Relaxed surfaces of V8O15 (C2/m)

Miller indices refer to the conventional cell with roughly a = 12.1 Å, b = 3.8 Å, c = 10.5 Å, beta = 98.9°. A slab's termination, or an adsorbate's site, needn't be the most stable one. Unless it was free, the lattice is the bulk crystal's, which may come from another functional.

A (001) slab (15 O and 8 V atoms, net moment 10 μB), relaxed in r2SCAN with the first 10 atoms held:
23
Lattice="3.7297 0 0 -1.8648 6.0192 0 0 0 25.4866" pbc="T T F"
O 0 3.999 11.55
V 0 1.968 11.65
V 1.865 4.315 11.782
O 1.865 2.255 12.009
O 0 0.13 12.089
O 1.865 4.223 13.742
O 0 2.098 13.822
V 0 0.039 14.049
V 1.865 2.386 14.18
O 1.865 0.354 14.281
O 0 0.487 7.468
O 0 3.705 7.611
V 0 0.304 9.008
V 0 3.955 9.147
O 0 5.936 9.355
O 1.865 4.336 9.661
O 0 2.004 9.751
O 1.865 2.462 16.011
O 1.865 5.956 16.179
V 1.865 0.446 16.786
V 1.865 4.079 16.901
O 0 4.505 17.176
O 1.865 1.048 18.243

A (001) slab (30 O and 16 V atoms, net moment 20 μB), relaxed in r2SCAN:
46
Lattice="3.7297 0 0 0 12.0383 0 0 0 25.8308" pbc="T T F"
O 0 0.49 7.464
O 0 3.469 7.548
O 1.865 9.548 7.634
O 0 5.954 8.696
V 1.865 6.33 8.94
V 0 0.294 9.005
V 0 3.945 9.035
V 1.865 9.936 9.156
O 1.865 11.912 9.316
O 1.865 4.459 9.638
O 0 10.35 9.658
O 0 1.963 9.769
O 1.865 7.939 9.828
O 0 4.018 11.506
O 1.865 10.016 11.542
V 0 1.968 11.676
V 1.865 4.329 11.728
V 1.865 7.985 11.693
V 0 10.354 11.746
O 1.865 2.272 11.983
O 0 8.283 12.009
O 0 0.133 12.103
O 1.865 6.141 12.1
O 1.865 4.22 13.728
O 0 10.251 13.731
O 0 2.081 13.848
O 1.865 8.108 13.822
V 0 0.024 14.102
V 1.865 6.038 14.085
V 0 8.406 14.138
V 1.865 2.386 14.155
O 1.865 0.335 14.325
O 0 6.376 14.289
O 0 8.453 16.003
O 1.865 2.39 16.062
O 1.865 6.042 16.172
O 0 11.932 16.193
O 0 4.48 16.515
V 0 6.455 16.675
V 1.865 0.408 16.796
V 1.865 4.059 16.826
V 0 10.061 16.891
O 1.865 10.438 17.135
O 0 6.843 18.196
O 1.865 0.884 18.283
O 1.865 3.864 18.367

A (101) slab (45 O and 24 V atoms, net moment 30 μB), relaxed in r2SCAN with the first 30 atoms held:
69
Lattice="3.7297 0 0 0 17.7436 0 0 0 28.2489" pbc="T T F"
O 1.865 3.74 11.578
V 1.865 11.229 12.031
O 1.865 0.843 12.186
O 0 8.446 12.213
O 1.865 16.049 12.239
V 1.865 5.663 12.394
O 1.865 13.152 12.848
V 1.865 2.541 13.015
O 0 5.649 13.052
O 1.865 10.337 13.322
O 0 2.535 13.474
V 1.865 17.271 13.642
V 0 7.555 13.715
O 1.865 7.071 13.765
O 0 17.367 14.022
O 1.865 4.174 14.227
V 1.865 13.985 14.534
O 0 14.469 14.484
V 0 4.27 14.607
O 1.865 1.262 14.774
O 0 11.204 14.927
V 0 1.256 15.234
O 1.865 15.892 15.197
O 0 8.389 15.401
V 0 15.878 15.854
O 0 5.492 16.01
O 1.865 13.095 16.036
O 0 2.954 16.063
V 0 10.311 16.218
O 0 0.057 16.671
O 0 0.769 7.321
O 0 13.78 8.41
V 0 1.163 8.845
O 0 10.809 8.937
O 0 3.101 9.268
V 0 15.224 9.289
O 1.865 1.324 9.491
V 0 12.277 9.641
O 1.865 15.584 9.636
V 1.865 3.262 9.825
O 0 17.294 9.996
O 1.865 12.618 10.197
O 1.865 9.668 10.648
V 0 9.543 10.7
V 1.865 17.345 10.754
O 1.865 6.323 10.946
O 0 14.372 10.939
V 1.865 14.292 11.401
O 0 11.329 11.464
V 0 7.184 16.828
O 1.865 10.252 16.891
O 0 15.097 17.224
O 1.865 7.248 17.298
V 0 4.199 17.47
V 1.865 12.077 17.455
O 1.865 4.366 17.842
O 0 11.813 17.758
O 0 8.889 18.048
V 0 0.881 18.32
O 1.865 1.402 18.293
V 1.865 8.672 18.485
O 0 5.932 18.617
O 0 2.824 19.079
V 1.865 5.808 19.219
O 0 17.496 19.391
V 1.865 2.758 19.719
O 1.865 7.678 19.836
O 1.865 4.648 20.391
O 1.865 1.969 21.065
